Relaxed structures: amorphous SiO2/HfO2 with an oxide layer of 75% Dy and 25% In

Each slab has the added oxide between SiO2 below and HfO2 above. Learned potentials melted, quenched and relaxed it. DFT then relaxed only its middle, for up to 12 steps.

A slab (Dy6Hf24In2O108Si24), relaxed in r2SCAN:
164
Lattice="10.5 0 0 0 10.5 0 0 0 29" pbc="T T F"
O 4.016 4.548 5.218
O 1.372 5.433 5.337
O 9.2 5.596 5.29
O 5.059 8.904 5.298
O 6.581 5.103 5.424
O 3.246 7.139 5.397
O 7.426 7.683 5.463
O 7.062 10.428 5.536
O 5.934 2.507 5.581
O 8.515 2.015 5.685
O 2.529 9.743 5.676
Si 2.9 5.617 5.805
O 0.161 3.307 5.858
Si 5.436 4.038 5.889
Si 7.759 6.128 5.872
O 0.315 0.647 5.987
Si 0.003 4.905 6.011
Si 3.629 8.592 5.969
Si 6.535 8.962 5.965
Si 7.073 1.446 6.115
Si 9.963 1.967 6.387
Si 1.467 10.311 6.761
O 2.956 5.472 7.43
O 5.168 4.098 7.504
O 7.894 6.068 7.483
O 0.84 8.974 7.479
O 10.377 5.223 7.61
O 3.792 8.636 7.605
O 6.391 8.9 7.604
O 7.075 1.338 7.734
O 2.117 0.875 7.834
O 9.82 1.981 8.007
O 5.305 6.587 7.964
Si 4.356 5.309 8.229
O 4.625 1.343 8.313
Si 5.158 8.145 8.346
Si 9.157 5.873 8.463
Si 8.512 1.117 8.563
O 9.064 10.07 8.632
Si 10.233 8.897 8.714
O 9.589 7.42 8.822
Si 3.225 0.903 9
O 4.111 5.083 9.815
O 8.798 5.05 9.773
O 7.995 1.823 9.9
O 5.359 8.268 9.943
O 3.06 9.98 9.866
O 3.104 2.073 10.114
Dy 5.119 2.522 10.134
O 0.556 9.141 10.087
O 2.564 7.366 10.311
Si 2.086 8.941 10.629
Si 3.373 6.119 10.948
O 6.995 6.499 11.078
Si 8.04 5.296 11.176
Si 7.872 2.264 11.445
Si 5.819 7.615 11.384
O 7.325 3.836 11.457
O 2.423 5.102 11.761
O 6.596 1.405 11.915
O 9.393 2.154 11.938
O 4.559 6.674 11.878
O 1.446 2.654 12.04
O 1.986 9.153 12.23
O 4.166 3.046 12.336
O 9.175 5.611 12.286
Si 2.654 3.646 12.441
O 6.179 8.691 12.477
Si 0.136 2.4 12.927
In 0.359 9.569 13.312
O 8.851 9.233 13.396
Dy 6.879 10.403 13.594
O 10.424 3.768 13.79
Si 9.53 5.119 13.787
O 0.328 1.138 13.916
O 2.615 3.807 14.088
O 8.007 1.94 14.187
Hf 4.361 2.689 14.467
O 8.125 4.727 14.48
O 4.848 0.758 14.584
O 10.29 6.223 14.661
Si 7.529 3.278 14.944
O 5.965 3.6 14.886
Dy 8.767 7.984 15.243
O 0.249 9.203 15.394
Dy 9.538 1.16 15.818
Dy 1.626 4.996 15.761
O 3.951 8.798 15.756
O 7.844 10.007 15.785
O 3.871 5.144 16.181
Hf 4.047 0.099 16.403
O 3.781 2.336 16.395
O 8.022 2.938 16.448
O 6.413 7.562 16.389
O 0.456 3.151 16.523
Hf 4.473 7.059 16.568
O 1.968 7.08 16.685
Hf 0.864 8.656 17.262
O 9.381 8.001 17.4
In 7.296 9.113 17.644
O 2.315 10.246 17.576
O 9.868 0.124 17.682
O 5.533 10.433 17.689
O 5.869 5.146 17.831
Hf 4.208 3.758 17.889
O 9.298 5.099 17.893
O 2.196 4.555 18.049
Hf 7.595 3.978 18.162
Hf 0.25 3.668 18.401
O 6.021 2.71 18.558
O 4.13 7.18 18.568
O 8.924 2.694 18.979
O 3.708 2.06 19.051
O 0.96 7.584 19.102
O 7.224 7.704 19.227
Dy 9.346 6.733 19.334
O 0.826 2.046 19.398
Hf 2.305 6.152 19.38
Hf 2.297 0.653 19.454
Hf 9.506 0.836 19.456
Hf 5.578 0.974 19.452
Hf 5.827 6.324 19.505
O 7.525 0.069 19.689
O 4.096 4.962 19.898
O 7.471 5.067 19.942
O 0.593 5.077 19.954
O 0.575 10.105 20.02
O 4.06 10.2 20.017
O 2.31 0.933 21.599
O 5.813 0.932 21.597
O 9.31 0.933 21.602
O 2.311 6.181 21.587
O 5.813 6.182 21.587
O 9.312 6.181 21.586
O 2.312 3.652 21.786
O 5.809 3.654 21.787
O 9.31 3.654 21.788
O 2.311 8.907 21.791
O 5.81 8.906 21.79
O 9.311 8.906 21.792
Hf 0.561 4.768 22.068
Hf 4.061 4.767 22.07
Hf 7.559 4.768 22.069
Hf 0.561 10.021 22.084
Hf 4.062 10.019 22.081
Hf 7.561 10.02 22.082
Hf 2.311 2.184 23.181
Hf 5.81 2.182 23.18
Hf 9.309 2.186 23.182
Hf 2.311 7.429 23.173
Hf 5.81 7.429 23.173
Hf 9.31 7.428 23.173
O 0.56 6.133 23.543
O 4.062 6.133 23.544
O 7.563 6.134 23.543
O 0.562 0.887 23.558
O 4.065 0.885 23.555
O 7.559 0.887 23.558
O 0.561 3.329 23.598
O 4.059 3.327 23.601
O 7.559 3.329 23.599
O 0.561 8.573 23.602
O 4.059 8.573 23.603
O 7.559 8.574 23.602

A slab (Dy6Hf24In2O108Si24), relaxed in r2SCAN:
164
Lattice="10.5 0 0 0 10.5 0 0 0 29" pbc="T T F"
O 6.726 3.791 5.005
O 4.233 2.712 5.074
O 1.91 1.123 5.464
O 9.252 4.657 5.501
Si 5.255 3.833 5.69
O 4.84 5.424 5.668
O 0.233 6.815 5.818
O 0.331 9.541 5.84
Si 3.357 1.663 5.991
Si 7.985 3.82 6.032
O 4.16 0.255 6.218
O 8.543 8.26 6.293
O 8.288 2.269 6.351
Si 10.364 5.351 6.456
Si 10.164 8.204 6.453
Si 1.011 0.326 6.566
O 1.026 4.237 6.599
O 6.202 9.382 6.692
O 4.175 7.852 6.824
Si 4.406 6.244 7.034
Si 4.647 9.438 7.072
O 10.489 1.35 7.271
O 2.946 2.609 7.272
O 5.408 3.419 7.286
Si 7.622 9.087 7.346
O 7.623 4.59 7.423
O 3.037 5.492 7.425
Si 8.918 1.454 7.589
Si 2.288 4.052 7.6
O 8.337 10.475 7.683
O 1.908 10.267 7.79
O 9.9 5.67 7.988
O 10.433 8.205 8.067
O 5.475 5.844 8.243
Si 6.268 4.406 8.276
O 4.267 9.809 8.613
O 7.386 8.302 8.731
O 8.599 2.178 8.987
Si 10.288 6.881 8.994
O 2.072 3.846 9.212
Si 2.769 10.285 9.16
O 2.979 1.318 9.655
O 6.697 3.891 9.729
O 1.167 6.608 9.782
O 9.114 7.008 10.096
Si 7.944 2.936 10.246
Si 8.178 8.348 10.161
Si 2.486 2.704 10.302
O 1.995 9.572 10.365
O 9.153 9.578 10.529
O 9.167 3.799 10.943
O 1.089 2.478 11.17
O 3.757 3.062 11.242
O 7.062 8.169 11.303
O 7.217 2.097 11.411
Si 1.378 6.5 11.371
O 2.908 6.902 11.73
Dy 0.343 9.79 11.717
Si 0.077 3.604 11.835
O 0.914 5.023 11.886
Hf 5.163 1.861 12.055
O 5.628 10.324 12.101
O 0.511 7.63 12.177
Si 6.201 8.876 12.452
O 5.103 7.736 12.891
Si 3.51 7.587 13.076
O 10.035 3.137 13.248
O 5.751 3.314 13.196
Dy 7.964 3.829 13.377
O 3.764 1.208 13.455
O 8.385 5.84 13.544
O 3.014 9.107 13.483
In 9.816 7.149 13.838
O 9.641 9.416 13.751
O 7.052 8.877 13.853
O 3.243 6.487 14.226
Si 3.632 10.387 14.343
Dy 4.413 4.544 14.412
Si 8.324 9.51 14.689
O 7.802 0.388 15.317
O 4.999 10.138 15.258
O 7.603 3.114 15.466
O 5.984 5.567 15.497
O 0.475 7.129 15.511
O 2.58 10.47 15.63
O 4.951 2.862 15.69
O 8.392 8.304 15.806
O 10.418 1.483 16.014
Dy 6.15 7.704 15.951
Hf 6.283 1.447 16.137
O 2.884 4.444 16.099
In 2.336 6.505 16.217
O 3.974 7.813 16.592
O 9.066 4.828 16.744
Hf 9.265 2.808 16.805
Hf 1.12 0.241 16.973
Hf 6.969 4.642 17.032
Dy 9.578 7.052 17.236
Hf 3.61 2.957 17.26
Hf 4.076 9.719 17.268
O 4.687 1.205 17.474
O 7.36 2.297 17.673
O 7.095 6.585 17.69
O 1.86 1.991 17.81
O 6.017 9.37 17.849
O 10.347 9.38 17.776
O 5.068 4.327 17.951
O 1.089 6.347 17.962
O 2.456 9.886 18.275
O 9.885 2.613 18.728
O 7.789 4.567 19.143
O 3.205 3.484 19.328
Si 4.366 4.662 19.408
O 3.575 6.059 19.438
O 8.582 7.923 19.547
O 8.478 0.163 19.609
Hf 1.203 2.57 19.666
Hf 10.114 9.508 19.723
Hf 6.76 9.633 19.739
Dy 7.804 2.37 19.847
Hf 1.644 6.181 19.836
Hf 7.301 6.379 19.834
O 0.576 0.771 20.305
O 6.01 0.849 20.302
O 0.717 4.446 20.304
O 0.645 7.84 20.345
O 5.944 7.815 20.323
O 5.6 4.567 20.403
O 1.889 2.614 21.985
O 7.139 2.616 21.984
O 1.886 6.104 21.986
O 7.138 6.107 21.986
O 1.885 9.605 21.982
O 7.135 9.61 21.981
O 4.611 2.607 22.185
O 9.86 2.608 22.179
O 4.609 6.104 22.186
O 9.859 6.107 22.182
O 4.606 9.603 22.179
O 9.858 9.608 22.173
Hf 0.472 0.858 22.465
Hf 5.72 0.854 22.466
Hf 0.475 4.357 22.469
Hf 5.726 4.356 22.473
Hf 0.472 7.857 22.465
Hf 5.721 7.854 22.468
Hf 3.136 2.604 23.572
Hf 8.387 2.606 23.569
Hf 3.135 6.102 23.574
Hf 8.387 6.107 23.571
Hf 3.134 9.601 23.569
Hf 8.386 9.607 23.565
O 1.838 0.858 23.938
O 7.09 0.86 23.938
O 1.842 4.357 23.947
O 7.093 4.36 23.948
O 1.838 7.854 23.941
O 7.09 7.861 23.939
O 4.279 0.849 23.992
O 9.531 0.854 23.99
O 4.285 4.352 23.998
O 9.534 4.355 23.992
O 4.28 7.854 23.996
O 9.531 7.86 23.991

A slab (Dy6Hf24In2O108Si24), relaxed in r2SCAN:
164
Lattice="10.5 0 0 0 10.5 0 0 0 30" pbc="T T F"
O 2.177 1.953 5.462
O 4.917 3.121 5.723
O 10.025 1.533 5.88
O 7.594 2.522 5.976
O 1.139 9.95 5.981
O 7.888 10.375 6.109
Si 1.027 1.058 6.24
Si 3.613 2.255 6.234
O 4.228 0.771 6.408
Si 8.544 1.323 6.524
O 7.317 7.693 6.506
Si 6.32 3.353 6.561
O 6.665 4.953 6.568
O 0.892 7.412 6.72
O 9.104 5.886 6.841
O 3.289 8.769 6.859
Si 1.653 8.799 7.029
O 0.946 4.78 7.062
Si 7.544 6.204 7.148
Si 7.343 9.203 7.109
Si 0.102 6.146 7.37
Si 4.272 9.977 7.378
O 3.107 3.1 7.535
O 5.803 9.532 7.5
O 1.308 1.248 7.845
O 6.145 2.661 8.039
Si 2.081 4.221 8.07
O 8.712 1.345 8.169
O 3.034 5.487 8.425
O 8.376 9.32 8.389
O 1.35 9.315 8.57
O 7.179 6.339 8.727
O 3.615 0.023 8.763
O 10.498 6.438 8.95
Si 2.012 0.276 8.957
Si 8.544 0.18 9.293
Si 5.927 3.204 9.534
O 1.354 3.757 9.461
O 4.967 4.442 9.633
O 4.808 7.008 9.577
Si 3.942 5.669 9.714
O 7.134 0.502 9.952
O 7.442 3.586 10.011
Si 6.376 6.937 10.001
In 10.409 8.213 10.069
O 9.757 10.256 10.228
O 1.949 0.681 10.508
O 5.315 2.149 10.611
O 6.604 8.389 10.655
O 9.815 3.041 11.033
Si 0.808 3.708 10.967
O 3.156 5.612 11.123
Si 6.325 1.042 11.198
Si 8.263 3.201 11.31
O 6.54 5.91 11.252
O 1.495 7.696 11.315
O 9.038 7.426 11.369
O 0.646 5.123 11.819
O 1.803 2.856 11.883
Si 1.873 6.286 11.891
O 5.563 10.363 11.926
O 7.509 1.905 12.042
Si 1.994 1.232 12.067
Si 6.163 8.882 12.154
O 8.023 4.248 12.557
Si 6.969 5.542 12.737
Si 8.684 7.835 12.839
O 0.752 0.673 12.897
O 5.148 7.948 12.945
O 3.346 1.108 12.985
O 7.586 9.053 12.991
O 2.227 6.167 13.498
O 7.909 6.557 13.552
O 5.75 5.053 13.668
O 9.99 7.975 13.788
In 4.215 6.5 14.023
O 6.169 0.903 14.209
Dy 7.209 2.788 14.252
Dy 0.101 4.997 14.394
Hf 4.236 1.253 14.78
Dy 0.34 0.946 14.923
O 8.664 1.401 15.341
O 1.156 3.379 15.266
O 8.871 3.968 15.275
Si 9.941 8.181 15.415
O 5.32 2.934 15.464
O 2.388 0.963 15.746
O 0.567 9.316 15.712
Dy 7.014 10.263 15.802
O 3.704 7.194 15.909
O 8.473 8.622 15.861
O 4.665 10.146 15.896
O 0 6.689 15.955
Dy 2.645 9.324 16.435
Hf 8.941 2.821 17.008
O 0.164 1.629 17.23
Hf 1.77 3.018 17.172
O 7.125 1.583 17.315
O 3.714 2.479 17.473
Hf 5.631 3.118 17.461
O 7.516 4.208 17.64
O 2.259 5.011 17.586
O 10.386 4.199 17.677
O 5.217 5.053 17.767
Hf 3.741 6.377 17.753
Hf 0.397 6.072 17.919
O 1.97 7.604 17.953
O 5.626 7.558 17.979
Hf 7.092 6.122 18.07
O 8.951 7.019 18.159
O 1.965 10.181 18.458
O 8.974 10.132 18.616
O 5.62 10.218 18.69
Hf 0.211 0.756 19.135
Dy 3.756 0.916 19.119
Hf 7.298 0.71 19.247
O 8.982 2.186 19.256
O 1.769 2.301 19.271
O 5.633 2.334 19.373
O 3.72 6.799 19.829
Hf 9.049 8.335 19.777
Hf 2.03 8.4 19.846
Hf 5.476 8.444 19.824
O 0.344 6.678 19.896
O 7.101 6.568 19.954
O 0.255 9.345 20.183
O 3.727 9.377 20.227
O 7.31 9.246 20.265
O 3.732 4.099 20.835
O 0.225 4.048 20.892
O 7.252 4.029 20.913
O 0.197 1.458 21.101
O 7.274 1.475 21.133
O 3.712 1.618 21.159
Hf 8.994 3.03 21.28
Hf 1.986 3.061 21.28
Hf 5.47 3.085 21.333
O 1.972 7.477 21.716
O 5.474 7.476 21.71
O 8.986 7.473 21.715
Hf 0.244 5.939 21.914
Hf 3.744 5.943 21.913
Hf 7.249 5.94 21.913
O 8.993 4.95 22.42
O 1.993 4.954 22.411
O 5.494 4.957 22.41
O 1.977 10.047 22.392
O 5.483 10.049 22.381
O 8.977 10.043 22.395
Hf 0.223 0.646 22.94
Hf 3.724 0.648 22.93
Hf 7.225 0.648 22.941
O 1.983 1.984 23.095
O 5.481 1.984 23.097
O 8.984 1.98 23.113
Hf 1.98 8.379 23.521
Hf 5.481 8.384 23.516
Hf 8.983 8.376 23.523
O 0.234 7.125 23.66
O 3.733 7.129 23.654
O 7.234 7.131 23.651
O 0.229 9.566 24.241
O 3.736 9.57 24.233
O 7.223 9.569 24.241

A slab (Dy6Hf24In2O108Si24), relaxed in r2SCAN:
164
Lattice="10.5 0 0 0 10.5 0 0 0 29" pbc="T T F"
O 7.251 0.693 5.186
O 0.292 7.362 5.217
O 4.544 0.043 5.27
O 1.915 9.595 5.342
O 9.718 9.804 5.302
O 3.735 7.748 5.411
O 0.119 4.393 5.635
O 5.562 2.706 5.66
Si 5.759 1.071 5.823
Si 0.486 8.895 5.787
Si 3.477 9.357 5.792
Si 8.717 0.44 5.918
O 9.642 1.796 5.917
O 4.323 5.068 5.917
Si 0.344 5.976 6.114
Si 3.5 6.407 6.373
Si 5.507 4.121 6.532
Si 10.071 3.192 6.629
O 1.92 6.02 6.591
O 6.832 5.11 6.664
O 9.479 6.137 7.043
O 5.866 0.78 7.42
O 8.721 3.647 7.394
O 0.529 8.757 7.421
O 3.595 9.379 7.421
O 8.28 10.356 7.39
Si 8.234 5.179 7.531
O 0.654 3.058 7.845
O 4.152 6.838 7.8
O 6.113 8.684 7.806
O 5.189 3.599 8.04
Si 6.819 10.139 8.073
Si 4.563 8.34 8.225
O 0.574 0.648 8.417
O 2.987 1.986 8.4
Si 1.397 1.992 8.731
Si 0.458 9.596 8.793
O 8.048 5.654 9.033
Si 4.162 2.91 9.098
O 9.522 9.209 9.413
O 7.127 10.367 9.645
O 4.457 8.442 9.847
O 3.36 3.993 10.024
O 1.518 9.21 9.962
O 4.939 1.944 10.131
O 1.197 2.581 10.259
Si 8.559 10.076 10.402
Si 7.793 5.375 10.591
Si 1.933 4.01 10.809
O 1.265 5.448 10.798
O 8.172 3.793 10.901
O 6.286 5.683 10.916
O 9.402 0.794 10.954
Si 4.377 8.681 11.438
O 8.799 6.33 11.522
Si 5.113 1.337 11.608
Si 1.417 9.043 11.571
O 8.184 8.991 11.554
O 4.479 10.314 11.67
O 6.692 1.554 11.978
O 2.811 8.212 11.964
O 0.198 8.038 12.108
Si 7.693 2.914 12.184
Si 9.005 7.783 12.22
Dy 0.263 1.766 12.337
O 1.71 3.588 12.396
O 1.513 10.399 12.4
O 5.325 7.948 12.493
O 4.255 2.082 12.799
Dy 1.579 6.082 12.836
O 3.506 5.186 12.86
Dy 5.546 5.655 12.878
O 8.895 2.445 13.119
O 6.687 3.776 13.107
O 8.448 7.82 13.732
Hf 3.155 3.456 14.033
Dy 3.283 0.025 14.112
O 5.58 0.068 14.206
O 1.687 1.944 14.257
Dy 6.071 2.068 14.521
Dy 6.239 8.616 14.554
O 6.257 6.407 14.84
O 4.926 4.062 14.946
O 0.335 6.68 14.942
O 2.063 4.873 14.968
O 8.364 4.796 15.3
O 3.968 8.678 15.288
O 1.484 10.235 15.443
O 9.955 1.728 15.537
O 3.945 1.812 15.5
In 8.817 6.831 15.542
Si 1.006 1.262 15.634
Si 1.176 5.744 15.992
Hf 6.356 4.894 16.054
O 7.093 2.872 16.393
Hf 9.324 3.396 16.394
O 7.494 8.199 16.459
O 0.21 4.788 16.838
O 1.579 2.058 16.942
O 2.02 6.686 17.041
Hf 3.145 8.5 17.069
Hf 3.503 1.743 17.454
O 5.393 5.774 17.617
O 8.06 5.883 17.641
O 2.715 10.314 17.698
O 8.428 0.592 17.88
O 5.386 0.864 17.852
O 4.909 8.515 18.045
Hf 6.677 7.405 18.137
Hf 7.109 1.967 18.301
O 8.949 3.238 18.333
O 4.083 3.361 18.387
O 10.399 8.875 18.913
O 2.452 8.3 19.143
In 1.528 6.48 19.238
O 6.732 3.619 19.436
Hf 4.989 4.77 19.406
Hf 8.462 4.891 19.4
O 7.059 8.864 19.414
Hf 8.863 9.971 19.409
Hf 5.233 10.081 19.434
Hf 1.547 10.051 19.458
O 3.428 0.603 19.914
O 3.388 5.865 19.917
O 10.2 5.902 19.858
O 6.787 6.127 19.887
O 10.411 0.724 19.966
O 6.802 0.813 19.981
O 1.596 4.771 21.575
O 5.096 4.769 21.573
O 8.593 4.772 21.576
O 1.597 10.022 21.572
O 5.094 10.018 21.574
O 8.593 10.021 21.571
O 1.596 2.048 21.768
O 5.095 2.045 21.768
O 8.594 2.048 21.767
O 1.594 7.297 21.766
O 5.095 7.294 21.768
O 8.594 7.296 21.767
Hf 3.344 0.931 22.059
Hf 6.844 0.931 22.058
Hf 10.345 0.934 22.055
Hf 3.343 6.18 22.056
Hf 6.844 6.18 22.059
Hf 10.344 6.182 22.059
Hf 1.596 3.517 23.159
Hf 5.096 3.516 23.157
Hf 8.595 3.517 23.158
Hf 1.596 8.767 23.155
Hf 5.095 8.764 23.157
Hf 8.595 8.767 23.155
O 3.345 4.808 23.53
O 6.842 4.808 23.531
O 10.345 4.81 23.532
O 3.344 10.057 23.531
O 6.845 10.058 23.53
O 10.344 10.06 23.524
O 3.345 2.367 23.585
O 6.845 2.367 23.584
O 10.345 2.369 23.583
O 3.344 7.616 23.581
O 6.845 7.617 23.584
O 10.345 7.62 23.583

A slab (Dy6Hf24In2O108Si24), relaxed in r2SCAN:
164
Lattice="10.5 0 0 0 10.5 0 0 0 29" pbc="T T F"
O 6.674 5.241 5.21
O 9.338 4.465 5.351
O 8.583 6.984 5.44
O 5.724 2.921 5.454
O 5.652 0.36 5.584
O 0.932 2.723 5.727
O 3.814 4.537 5.665
O 0.122 8.522 5.682
O 7.84 9.416 5.678
Si 8.158 5.497 5.84
O 5.369 8.294 5.83
O 1.144 0.239 5.925
Si 5.435 4.437 5.909
O 3.397 1.702 6.018
O 3.029 6.829 6.046
Si 9.041 8.372 6.096
Si 5.002 1.686 6.2
Si 6.322 9.556 6.244
Si 0.051 3.935 6.305
Si 1.845 1.586 6.427
O 1.177 5.092 6.527
Si 1.333 9.261 6.529
Si 2.759 5.348 6.628
O 2.973 9.179 6.571
Si 4.019 7.942 6.662
O 5.596 4.886 7.471
O 8.157 5.403 7.467
O 5.412 1.902 7.745
O 9.838 3.473 7.699
O 8.956 8.503 7.718
O 6.14 9.698 7.862
O 1.737 1.59 8.047
O 4.577 7.365 8.099
O 0.969 8.95 8.085
O 3.217 5.222 8.211
Si 8.679 4.283 8.518
Si 4.744 5.787 8.524
Si 9.995 9.21 8.73
O 9.903 0.354 8.78
O 7.448 3.324 8.976
Si 6.157 2.341 9.094
Si 0.71 1.237 9.262
Si 5.8 10.029 9.414
O 9.371 5.081 9.7
O 4.206 10.339 9.71
O 6.569 0.927 9.801
O 4.915 3.075 9.835
O 5.485 5.691 9.952
O 1.696 0.393 10.235
O 0.287 2.47 10.233
O 9.756 8.703 10.236
O 6.14 8.773 10.369
Si 3.179 0.354 10.83
O 2.445 3.828 10.925
Si 3.964 3.273 11.123
Si 9.108 5.173 11.28
Si 0.992 3.252 11.489
O 7.566 4.664 11.503
Si 6.048 5.284 11.461
O 1.3 7.81 11.476
O 3.723 1.707 11.625
O 3.943 7.72 11.586
Si 10.18 8.043 11.673
O 9.3 6.668 11.782
Si 5.515 8.176 11.764
O 4.866 4.286 12.029
O 10.349 4.344 11.952
O 6.233 6.735 12.173
O 2.928 9.946 12.159
Si 2.604 8.307 12.286
O 1.323 2.518 12.889
O 5.843 9.102 12.998
O 9.868 8.743 13.067
O 2.354 8.14 13.848
Dy 2.801 1.059 13.983
O 6.444 4.541 14.203
O 2.608 5.134 14.448
In 1.005 4.041 14.496
Dy 6.864 7.81 14.484
O 4.299 2.387 14.807
O 9.575 3.414 14.796
O 1.059 0.2 14.854
O 4.997 6.904 15.026
Dy 0.249 8.755 15.069
O 3.943 10.088 15.188
Dy 4.506 4.557 15.259
Hf 7.822 4.307 15.441
Hf 3.609 8.192 15.519
In 10.108 1.475 15.679
O 8.061 6.324 15.662
O 9.153 10.113 15.735
Dy 5.531 0.928 15.9
O 6.672 9.397 15.985
O 7.312 2.382 16.078
O 1.42 2.668 16.087
O 1.823 7.585 16.291
O 6.218 4.484 17.25
Hf 8.047 9.815 17.42
O 4.126 1.524 17.516
O 4.13 7.803 17.524
O 9.282 8.132 17.523
O 3.369 4.62 17.608
O 9.185 1.323 17.679
O 8.785 4.379 17.686
Hf 2.396 2.557 17.849
Dy 7.647 6.463 17.864
Hf 2.381 6.723 18.046
Hf 7.546 2.73 18.074
O 6.623 0.766 18.151
O 1.482 0.818 18.326
O 0.592 5.964 18.455
O 6.832 8.504 18.539
O 1.606 8.273 19.014
O 0.879 3.134 19.118
Hf 4.894 4.594 19.072
Hf 4.96 1.181 19.301
Hf 10.375 1.21 19.308
Hf 10.012 4.557 19.292
O 6.069 6.169 19.347
Hf 5.083 8.012 19.285
Hf 10.24 7.992 19.278
O 6.116 2.961 19.45
O 9.335 9.873 19.613
O 3.606 2.79 19.721
O 3.596 6.33 19.735
O 4.215 9.845 19.74
O 8.883 2.778 19.79
O 8.952 6.359 19.782
O 4.915 1.077 21.417
O 10.166 1.085 21.421
O 4.909 4.58 21.412
O 10.16 4.594 21.418
O 4.916 8.075 21.42
O 10.168 8.099 21.429
O 2.385 1.083 21.614
O 7.635 1.084 21.617
O 2.38 4.583 21.605
O 7.632 4.589 21.612
O 2.386 8.086 21.617
O 7.638 8.088 21.624
Hf 3.496 2.834 21.894
Hf 8.745 2.838 21.898
Hf 3.5 6.332 21.895
Hf 8.75 6.338 21.908
Hf 3.501 9.834 21.9
Hf 8.754 9.838 21.912
Hf 0.912 1.087 23.006
Hf 6.161 1.081 23.005
Hf 0.912 4.587 23.002
Hf 6.158 4.582 23
Hf 0.918 8.088 23.012
Hf 6.163 8.081 23.008
O 2.055 2.837 23.424
O 4.861 2.833 23.371
O 7.303 2.834 23.423
O 10.111 2.845 23.372
O 2.062 6.332 23.423
O 4.865 6.326 23.374
O 7.307 6.331 23.433
O 10.119 6.342 23.382
O 2.061 9.838 23.429
O 4.866 9.83 23.378
O 7.307 9.835 23.435
O 10.117 9.846 23.393

A slab (Dy6Hf24In2O108Si24), relaxed in r2SCAN:
164
Lattice="10.5 0 0 0 10.5 0 0 0 29" pbc="T T F"
O 3.771 7.743 5.27
O 9.585 5.311 5.374
O 9.933 0.17 5.548
O 9.465 2.635 5.497
O 1.26 6.575 5.547
O 1.648 9.165 5.648
O 5.697 9.625 5.551
O 7.476 1.032 5.911
O 9.752 8.157 5.927
O 6.062 6.858 6.041
Si 2.315 7.725 5.966
Si 10.224 6.617 6.112
Si 5.131 8.196 6.057
O 4.958 1.707 6.247
Si 9.016 1.282 6.265
Si 9.757 3.975 6.302
Si 0.182 9.459 6.264
Si 6.038 0.501 6.374
O 5.662 4.224 6.616
O 0.708 3.971 7.019
Si 4.71 3.021 7.186
O 3.136 3.356 7.213
Si 5.891 5.716 7.215
O 8.655 4.036 7.49
O 2.402 7.455 7.577
O 4.741 8.423 7.628
O 9.818 6.382 7.683
O 0.458 9.829 7.84
O 6.136 0.165 7.933
O 9.345 1.273 7.885
Si 1.774 3.389 8.084
O 4.539 5.926 8.107
O 7.151 5.95 8.204
Si 8.667 5.42 8.324
Si 3.788 7.325 8.383
O 1.317 1.88 8.515
Si 0.189 0.711 8.674
O 5.104 2.772 8.73
Si 6.474 0.118 9.529
O 1.654 4.219 9.463
O 8.703 5.354 9.948
O 4.012 7.683 9.928
O 7.803 0.943 10.047
O 6.435 9.056 10.014
O 10.306 0.568 10.24
Si 4.96 2.413 10.302
O 5.297 0.807 10.405
O 9.854 3.098 10.493
Si 5.491 7.883 10.632
O 6.335 6.492 10.686
Si 9.132 1.592 10.81
O 3.443 2.537 10.828
Si 0.732 3.971 10.782
O 5.988 3.272 11.166
Si 7.831 6.031 11.151
O 0.534 5.508 11.322
O 8.64 7.367 11.543
O 1.349 3.212 12.088
O 5.043 8.216 12.137
O 8.743 1.792 12.363
Si 2.826 2.457 12.356
O 2.802 6.607 12.421
O 7.702 5.125 12.527
Si 1.194 6.398 12.535
O 0.508 7.944 12.536
Si 9.346 8.181 12.744
O 8.778 9.66 12.707
O 2.559 0.962 12.83
In 5.636 4.067 13.006
Si 4.125 7.289 13.161
Dy 7.229 0.381 13.424
O 3.764 3.307 13.352
Dy 9.309 3.799 13.471
O 5.173 6.1 13.642
O 0.671 5.61 13.839
Dy 2.029 9.689 13.868
O 6.912 2.788 14.203
O 8.991 7.417 14.151
O 3.673 8.337 14.242
O 6.636 8.993 14.654
Dy 6.956 6.788 14.773
O 10.489 10.19 14.895
O 9.973 2.317 14.999
O 1.253 8.086 15.33
O 9.217 4.925 15.389
Hf 10.438 6.637 15.545
O 7.972 0.687 15.556
Si 9.619 0.846 15.558
O 2.516 10.476 15.924
O 5.455 0.917 15.979
O 6.527 4.68 16.129
Hf 6.667 2.636 16.213
Hf 6.371 9.634 16.516
Dy 0.021 3.646 16.712
Hf 0.925 9.413 16.777
O 1.057 5.576 16.898
O 6.427 7.48 16.887
O 9.659 7.933 17.01
O 10.047 0.647 17.137
Hf 3.623 0.96 17.255
O 1.999 2.514 17.277
O 8.39 2.725 17.548
O 5.02 2.733 17.599
Hf 6.68 5.667 17.849
O 4.71 9.716 17.781
O 1.758 7.989 17.979
O 7.651 9.594 18.116
O 8.647 5.598 18.361
O 2.008 0.242 18.472
O 4.812 5.672 18.474
Hf 8.816 0.574 18.844
Hf 1.584 5.988 18.805
Hf 8.862 7.74 18.874
O 0.183 4.086 18.952
Dy 4.932 7.891 19.057
Hf 1.645 2.534 19.213
Hf 4.693 3.716 19.318
O 2.747 4.352 19.282
O 9.98 9.471 19.332
Hf 8.606 3.652 19.391
O 6.701 4.249 19.399
O 6.965 7.182 19.623
O 7.399 1.681 19.745
O 3.542 1.915 19.726
In 1.551 9.182 19.661
O 10.267 1.739 19.782
O 0.016 6.877 19.793
O 3.121 7.083 19.87
O 1.64 3.022 21.413
O 5.146 3.021 21.407
O 8.644 3.022 21.41
O 1.645 8.272 21.423
O 5.147 8.273 21.423
O 8.648 8.276 21.424
O 1.644 0.495 21.61
O 5.145 0.493 21.61
O 8.645 0.494 21.617
O 1.646 5.747 21.611
O 5.146 5.747 21.606
O 8.645 5.749 21.611
Hf 3.395 1.611 21.893
Hf 6.894 1.609 21.895
Hf 10.394 1.612 21.899
Hf 3.396 6.864 21.904
Hf 6.895 6.864 21.903
Hf 10.396 6.865 21.905
Hf 1.644 4.275 22.997
Hf 5.145 4.274 22.991
Hf 8.643 4.274 22.995
Hf 1.645 9.529 23.006
Hf 5.144 9.528 23.006
Hf 8.645 9.526 23.01
O 3.394 0.178 23.427
O 6.891 0.175 23.431
O 10.396 0.177 23.431
O 3.396 2.982 23.362
O 6.893 2.98 23.364
O 10.391 2.982 23.37
O 3.396 5.422 23.425
O 6.892 5.421 23.424
O 10.394 5.422 23.425
O 3.395 8.234 23.377
O 6.896 8.232 23.379
O 10.398 8.234 23.38
